Relaxed point defects in LiGaO2 (R-3m)

Each is one defect in a periodic cell, named by the atoms that it adds and removes. Nearby atoms may have rearranged, and its site needn't be the most stable one. Unless it was free, the lattice is the bulk crystal's, which may come from another functional.

One interstitial H atom (Ga20HLi20O40, charge +1), loosely relaxed in r2SCAN+rVV10:
81
Lattice="-7.2525 -4.1872 4.7782 7.2525 -4.1872 4.7782 0 1.6749 9.5563" pbc="T T T"
Li 0 0 0.004
Ga -1.509 -0.867 2.365
Ga 1.509 -0.866 2.366
O -4.352 -2.513 3.476
O -1.448 -2.507 3.473
O 1.448 -2.507 3.473
O 4.353 -2.513 3.476
O 0 0.004 3.543
H 0.007 0.004 4.508
Li -0.007 -1.967 4.797
Li -2.909 -1.678 4.78
Li 2.905 -1.677 4.78
O -5.834 -3.366 6.131
O -2.903 -3.356 6.082
O 0.001 -3.37 6.087
O 2.904 -3.356 6.081
O 5.834 -3.366 6.133
O -1.438 -0.834 6.053
O 1.44 -0.833 6.054
Ga -2.886 -5.027 7.172
Ga 0.001 -5.034 7.17
Ga 2.887 -5.027 7.172
Ga -4.344 -2.509 7.152
Ga -1.451 -2.513 7.161
Ga 1.452 -2.512 7.161
Ga 4.343 -2.509 7.153
Ga 0.001 -0.004 7.161
O 0 -6.71 8.249
O -1.447 -4.187 8.248
O 1.448 -4.186 8.248
O 4.354 -4.184 8.25
O -2.897 -1.675 8.239
O 0.001 -1.676 8.239
O 2.897 -1.674 8.239
O -4.353 -4.184 8.251
Li -1.456 -5.845 9.542
Li 1.455 -5.845 9.542
Li 0.001 -3.345 9.547
Li -1.463 -0.85 9.539
Li 1.464 -0.849 9.539
Li -2.851 -3.352 9.553
Li 2.851 -3.35 9.552
Li -5.546 -3.195 9.573
Li 5.55 -3.205 9.573
O -2.894 -5.025 10.859
O 0.001 -5.001 10.851
O 2.895 -5.025 10.858
O -4.335 -2.508 10.867
O -1.451 -2.499 10.86
O 1.452 -2.499 10.86
O 4.337 -2.509 10.867
O 0 0.04 10.912
Ga 0.002 -6.631 11.919
Ga -4.353 -4.193 11.94
Ga -1.455 -4.174 11.944
Ga 1.457 -4.175 11.944
Ga 4.354 -4.194 11.939
Ga 0 -1.679 11.933
Ga -2.906 -1.68 11.953
Ga 2.907 -1.68 11.952
O -1.449 -5.864 13.025
O 1.451 -5.864 13.026
O -5.8 -3.353 13.02
O -2.902 -3.352 13.028
O 2.903 -3.351 13.027
O 5.801 -3.353 13.018
O 0.001 -3.348 13.023
Li -2.918 -4.987 14.334
Li 0 -5.016 14.34
Li 2.921 -4.984 14.334
Li -1.469 -2.557 14.337
Li 1.469 -2.553 14.336
Li -4.338 -2.515 14.32
Li 4.338 -2.513 14.319
O 0.001 -6.717 15.615
O -4.333 -4.195 15.633
O -1.447 -4.195 15.642
O 1.449 -4.195 15.642
O 4.334 -4.195 15.632
Ga -1.449 -5.865 16.725
Ga 1.451 -5.865 16.727

One interstitial H atom (Ga20HLi20O40, charge -1), loosely relaxed in r2SCAN+rVV10:
81
Lattice="-7.2525 -4.1872 4.7782 7.2525 -4.1872 4.7782 0 1.6749 9.5563" pbc="T T T"
Li 0.003 -0.008 0.023
Ga -1.451 -0.836 2.255
Ga 1.482 -0.858 2.408
O -1.449 -2.48 3.416
O -0.021 -0.01 3.414
O -4.406 -2.537 3.544
O 1.507 -2.537 3.544
O 4.37 -2.527 3.48
Li -2.877 -1.67 4.738
Li -0.023 -1.67 4.738
Li -4.366 -4.186 4.797
Li -1.449 -4.192 4.788
Li 1.468 -4.187 4.796
Li 4.362 -4.181 4.802
Li 2.908 -1.693 4.798
O -1.45 -0.863 6.045
O -2.89 -3.359 6.089
O -0.01 -3.358 6.089
O -5.797 -3.349 6.096
O 2.897 -3.349 6.097
O 5.8 -2.996 6.104
O 1.438 -0.853 6.079
Ga 0.001 -0.011 7.138
Ga -2.888 -5.031 7.184
Ga -0.011 -5.031 7.183
Ga 2.872 -5.045 7.186
Ga -4.346 -2.521 7.156
Ga -1.45 -2.514 7.164
Ga 1.446 -2.521 7.156
Ga 4.354 -2.473 7.188
O 4.373 -4.198 8.194
O -2.896 -1.685 8.239
O -0.004 -1.685 8.239
O -0.016 -6.713 8.257
O -4.345 -4.185 8.26
O -1.45 -4.188 8.264
O 1.446 -4.185 8.26
O 2.892 -1.674 8.257
Li 5.804 -3.371 9.514
Li 1.445 -5.88 9.576
Li -1.45 -5.816 9.569
Li -5.797 -3.347 9.565
Li -2.916 -3.336 9.583
Li 0.014 -3.334 9.583
Li 2.896 -3.348 9.566
Li 1.493 -0.866 9.566
Li -1.457 -0.838 9.581
O 4.344 -2.515 10.835
O -2.936 -4.957 10.886
O 0.035 -4.958 10.886
O 2.915 -5.04 10.857
O -4.403 -2.558 10.877
O 1.504 -2.558 10.877
O -1.451 -2.507 10.873
O 0.306 -0.174 10.878
Ga 4.352 -4.198 11.917
Ga -0.002 -6.662 11.964
Ga -4.371 -4.181 11.96
Ga -1.451 -4.171 11.959
Ga 1.47 -4.182 11.96
Ga -2.935 -1.685 11.966
Ga 0.036 -1.685 11.965
Ga 2.915 -1.677 11.957
O 5.802 -3.366 12.909
O 1.461 -5.862 13.034
O -5.823 -3.365 13.033
O 2.922 -3.365 13.033
O -1.451 -5.795 13.099
O -2.908 -3.328 13.052
O 0.008 -3.329 13.051
Li 2.859 -5.048 14.345
Li -2.886 -5.007 14.353
Li -0.015 -5.008 14.352
H 5.805 -3.347 15.029
O 0.009 -6.702 15.614
O 4.05 -4.361 15.657
O -4.276 -4.188 15.658
O -1.449 -4.184 15.651
O 1.378 -4.188 15.657
Ga -1.45 -5.868 16.698
Ga 1.439 -5.864 16.735

One interstitial H atom (Ga20HLi20O40, atomic moments summing to 0.7 μB), loosely relaxed in r2SCAN+rVV10:
81
Lattice="-7.2525 -4.1872 4.7782 7.2525 -4.1872 4.7782 0 1.6749 9.5563" pbc="T T T"
Ga -1.451 -0.841 2.332
Ga 1.464 -0.843 2.427
O -4.374 -2.525 3.512
O -1.45 -2.512 3.472
O 1.474 -2.525 3.51
O 4.357 -2.519 3.478
O -0.002 -0.005 3.473
Li -4.339 -4.187 4.801
Li -1.449 -4.197 4.795
Li 1.437 -4.187 4.801
Li -7.121 -4.113 4.776
Li 4.22 -4.112 4.773
Li -2.885 -1.674 4.765
Li -0.013 -1.674 4.766
Li 2.894 -1.67 4.802
O -5.8 -3.351 6.107
O -2.901 -3.355 6.095
O 0.002 -3.354 6.097
O 2.9 -3.352 6.107
O 5.803 -3.268 6.143
O -1.45 -0.856 6.057
O 1.457 -0.842 6.087
Ga 0.011 -0.008 7.131
Ga -2.898 -5.025 7.185
Ga -0.001 -5.026 7.186
Ga 2.89 -5.032 7.204
Ga -4.345 -2.512 7.176
Ga -1.451 -2.514 7.159
Ga 1.448 -2.513 7.177
Ga 4.347 -2.5 7.206
O -2.892 -1.672 8.248
O -0.006 -1.673 8.248
O -0.005 -6.708 8.255
O -4.344 -4.183 8.271
O -1.449 -4.186 8.263
O 1.445 -4.183 8.271
O 4.356 -4.192 8.25
O 2.889 -1.671 8.267
Li 5.804 -3.363 9.541
Li -1.451 -0.992 9.547
Li -1.45 -5.877 9.58
Li 1.458 -5.856 9.58
Li -2.906 -3.369 9.575
Li 0.008 -3.368 9.576
Li -5.785 -3.336 9.566
Li 2.885 -3.337 9.565
Li 1.437 -0.83 9.573
O 4.335 -2.504 10.837
O -2.906 -5.017 10.885
O 0.008 -5.016 10.886
O 2.897 -5.03 10.862
O -4.351 -2.523 10.879
O -1.45 -2.518 10.882
O 1.452 -2.521 10.88
O 0.072 -0.043 10.917
Ga 4.34 -4.195 11.908
Ga 2.902 -1.674 11.944
Ga 0.006 -6.687 11.984
Ga -4.353 -4.186 11.962
Ga -1.451 -4.19 11.962
Ga 1.457 -4.186 11.962
Ga -2.911 -1.684 11.981
Ga 0.01 -1.684 11.981
O 5.802 -3.351 12.882
O 1.465 -5.859 13.044
O -5.814 -3.351 13.031
O 0.004 -3.352 13.049
O 2.913 -3.35 13.031
O -1.449 -5.842 13.067
O -2.903 -3.351 13.05
Li -2.905 -5.014 14.344
Li 0.004 -5.015 14.345
Li 2.915 -5.018 14.351
H 5.801 -3.352 14.559
O 0.018 -6.69 15.618
O -1.45 -4.176 15.648
O -4.342 -4.181 15.66
O 1.441 -4.181 15.66
O 4.281 -4.231 15.694
Ga 1.454 -5.86 16.722
Ga -1.453 -5.849 16.688

One interstitial H atom (Ga20HLi20O40, charge +1), loosely relaxed in HSE06:
81
Lattice="-7.2525 -4.1872 4.7782 7.2525 -4.1872 4.7782 0 1.6749 9.5563" pbc="T T T"
Li 0.001 -0.001 0.004
Ga -1.505 -0.866 2.361
Ga 1.505 -0.868 2.363
O -4.352 -2.513 3.469
O -1.449 -2.507 3.466
O 1.45 -2.508 3.467
O 4.354 -2.514 3.469
O 0.001 0.002 3.543
H 0.006 0.003 4.512
Li -0.006 -1.969 4.796
Li -2.907 -1.677 4.779
Li 2.904 -1.676 4.779
O -5.833 -3.366 6.137
O -2.904 -3.354 6.086
O 0 -3.37 6.089
O 2.906 -3.353 6.087
O 5.835 -3.367 6.135
O -1.442 -0.837 6.061
O 1.443 -0.836 6.062
Ga -2.885 -5.025 7.173
Ga 0.001 -5.033 7.171
Ga 2.885 -5.025 7.172
Ga -4.344 -2.51 7.154
Ga -1.45 -2.514 7.163
Ga 1.45 -2.514 7.162
Ga 4.348 -2.509 7.154
Ga 0 0.001 7.156
O 0.001 -6.707 8.249
O -4.355 -4.186 8.243
O -1.448 -4.187 8.245
O 1.449 -4.187 8.245
O 4.355 -4.186 8.243
O -2.897 -1.674 8.233
O 0 -1.673 8.233
O 2.899 -1.676 8.233
Li -1.457 -5.845 9.542
Li 1.457 -5.845 9.542
Li 0.001 -3.345 9.546
Li -1.463 -0.85 9.538
Li 1.464 -0.85 9.537
Li -2.85 -3.352 9.554
Li 2.851 -3.351 9.553
Li -5.545 -3.196 9.573
Li 5.549 -3.204 9.573
O -2.895 -5.025 10.864
O 0.001 -5.002 10.856
O 2.896 -5.025 10.865
O -4.339 -2.508 10.872
O -1.45 -2.499 10.866
O 1.452 -2.498 10.864
O 4.34 -2.508 10.871
O 0.001 0.039 10.914
Ga -0.001 -6.633 11.918
Ga -4.355 -4.193 11.941
Ga -1.455 -4.174 11.944
Ga 1.456 -4.173 11.944
Ga 4.357 -4.192 11.941
Ga 0.002 -1.677 11.933
Ga -2.907 -1.681 11.951
Ga 2.907 -1.681 11.951
O -1.449 -5.863 13.021
O 1.451 -5.863 13.019
O -5.799 -3.354 13.016
O -2.901 -3.352 13.023
O 2.902 -3.352 13.022
O 5.801 -3.354 13.017
O 0 -3.346 13.019
Li -2.92 -4.985 14.334
Li 0 -5.019 14.341
Li 2.921 -4.983 14.334
Li -1.471 -2.558 14.337
Li 1.471 -2.555 14.337
Li -4.338 -2.514 14.318
Li 4.338 -2.512 14.317
O 0.002 -6.714 15.619
O -4.334 -4.193 15.637
O -1.449 -4.195 15.647
O 1.45 -4.195 15.648
O 4.335 -4.193 15.637
Ga -1.442 -5.867 16.728
Ga 1.443 -5.866 16.728

One interstitial H atom (Ga20HLi20O40, atomic moments summing to 0.7 μB), loosely relaxed in HSE06:
81
Lattice="-7.2525 -4.1872 4.7782 7.2525 -4.1872 4.7782 0 1.6749 9.5563" pbc="T T T"
Ga -1.449 -0.836 2.348
Ga 1.459 -0.839 2.428
O -4.373 -2.525 3.502
O -1.45 -2.51 3.472
O 1.473 -2.525 3.504
O 4.359 -2.522 3.469
O -0.002 -0.004 3.475
Li -4.338 -4.185 4.799
Li -1.45 -4.197 4.795
Li 1.438 -4.186 4.799
Li -7.115 -4.11 4.774
Li 4.214 -4.11 4.772
Li -2.886 -1.675 4.767
Li -0.014 -1.675 4.767
Li 2.893 -1.67 4.799
O -2.902 -3.356 6.101
O 0.003 -3.358 6.099
O -5.798 -3.348 6.109
O 2.899 -3.348 6.109
O 5.803 -3.279 6.14
O -1.449 -0.864 6.059
O 1.457 -0.844 6.092
Ga 0.01 -0.004 7.127
Ga -2.899 -5.025 7.187
Ga -0.001 -5.025 7.188
Ga 2.893 -5.024 7.206
Ga -4.347 -2.516 7.176
Ga -1.448 -2.519 7.16
Ga 1.446 -2.516 7.176
Ga 4.351 -2.506 7.207
O -2.893 -1.673 8.241
O -0.007 -1.671 8.242
O -0.006 -6.706 8.25
O -4.345 -4.184 8.267
O -1.451 -4.189 8.26
O 1.447 -4.184 8.268
O 4.356 -4.192 8.253
O 2.89 -1.671 8.259
Li 5.803 -3.362 9.545
Li -1.452 -0.999 9.548
Li -1.451 -5.881 9.579
Li 1.461 -5.856 9.578
Li -2.907 -3.371 9.576
Li 0.008 -3.37 9.576
Li -5.785 -3.334 9.566
Li 2.886 -3.335 9.567
Li 1.435 -0.828 9.573
O 4.331 -2.499 10.841
O -2.907 -5.02 10.891
O 0.007 -5.02 10.89
O 2.897 -5.03 10.871
O -4.351 -2.519 10.885
O -1.45 -2.52 10.884
O 1.451 -2.519 10.884
O 0.063 -0.037 10.919
Ga 4.346 -4.192 11.904
Ga 2.9 -1.673 11.944
Ga 0.003 -6.692 11.985
Ga -4.354 -4.184 11.961
Ga -1.448 -4.188 11.961
Ga 1.451 -4.184 11.961
Ga -2.905 -1.685 11.981
Ga 0.006 -1.684 11.98
O 5.802 -3.353 12.885
O 1.465 -5.858 13.037
O -5.812 -3.353 13.026
O -2.903 -3.352 13.045
O 2.914 -3.353 13.024
O 0.003 -3.35 13.047
O -1.45 -5.838 13.063
Li -2.907 -5.014 14.344
Li 0.006 -5.014 14.345
Li 2.918 -5.016 14.351
H 5.802 -3.351 14.554
O 0.023 -6.687 15.616
O -4.344 -4.178 15.665
O -1.45 -4.177 15.654
O 1.445 -4.179 15.666
O 4.289 -4.225 15.698
Ga -1.446 -5.854 16.685
Ga 1.448 -5.862 16.723

One interstitial H atom (Ga20HLi20O40, charge -1), loosely relaxed in HSE06:
81
Lattice="-7.2525 -4.1872 4.7782 7.2525 -4.1872 4.7782 0 1.6749 9.5563" pbc="T T T"
Li 0.003 -0.012 0.026
Ga -1.451 -0.83 2.288
Ga 1.484 -0.858 2.401
O -1.45 -2.472 3.408
O -0.023 -0.008 3.408
O -4.408 -2.536 3.536
O 1.509 -2.536 3.536
O 4.369 -2.531 3.474
Li -2.88 -1.67 4.744
Li -0.02 -1.671 4.744
Li -4.361 -4.18 4.792
Li -1.449 -4.196 4.787
Li 1.464 -4.181 4.791
Li 4.36 -4.187 4.805
Li 2.901 -1.697 4.794
O -2.887 -3.36 6.096
O -0.012 -3.36 6.096
O -5.794 -3.347 6.1
O 2.894 -3.347 6.101
O 5.801 -2.981 6.102
O -1.45 -0.862 6.054
O 1.433 -0.855 6.086
Ga 0 -0.014 7.143
Ga -2.887 -5.034 7.183
Ga -0.013 -5.034 7.182
Ga 2.869 -5.046 7.178
Ga -4.346 -2.522 7.156
Ga -1.45 -2.516 7.164
Ga 1.446 -2.522 7.156
Ga 4.354 -2.469 7.181
O 4.375 -4.195 8.187
O -2.895 -1.691 8.232
O -0.004 -1.691 8.232
O 2.896 -1.675 8.248
O -0.016 -6.718 8.251
O -4.349 -4.188 8.252
O -1.45 -4.193 8.257
O 1.449 -4.188 8.251
Li 5.803 -3.362 9.52
Li 1.452 -5.885 9.572
Li -1.449 -5.82 9.564
Li -5.796 -3.344 9.568
Li -2.916 -3.338 9.582
Li 0.015 -3.337 9.582
Li 2.895 -3.345 9.569
Li 1.497 -0.864 9.564
Li -1.455 -0.834 9.585
O 4.349 -2.52 10.847
O -2.939 -4.95 10.89
O 0.038 -4.951 10.889
O 2.919 -5.042 10.864
O -4.411 -2.56 10.881
O 1.511 -2.56 10.881
O -1.45 -2.504 10.874
O 0.319 -0.178 10.871
Ga 4.353 -4.201 11.921
Ga -0.002 -6.657 11.957
Ga -4.372 -4.181 11.958
Ga -1.45 -4.166 11.955
Ga 1.472 -4.181 11.958
Ga -2.937 -1.682 11.958
Ga 0.037 -1.682 11.957
Ga 2.916 -1.679 11.958
O 5.803 -3.372 12.923
O 1.457 -5.863 13.025
O -5.823 -3.367 13.026
O 2.923 -3.367 13.026
O -2.907 -3.319 13.041
O 0.007 -3.319 13.041
O -1.45 -5.787 13.091
Li 2.855 -5.048 14.343
Li -2.88 -5.009 14.353
Li -0.021 -5.009 14.353
H 5.805 -3.345 15.082
O 0.003 -6.707 15.625
O 4.036 -4.365 15.65
O -4.268 -4.189 15.662
O -1.45 -4.188 15.658
O 1.37 -4.189 15.661
Ga -1.45 -5.872 16.704
Ga 1.437 -5.866 16.735
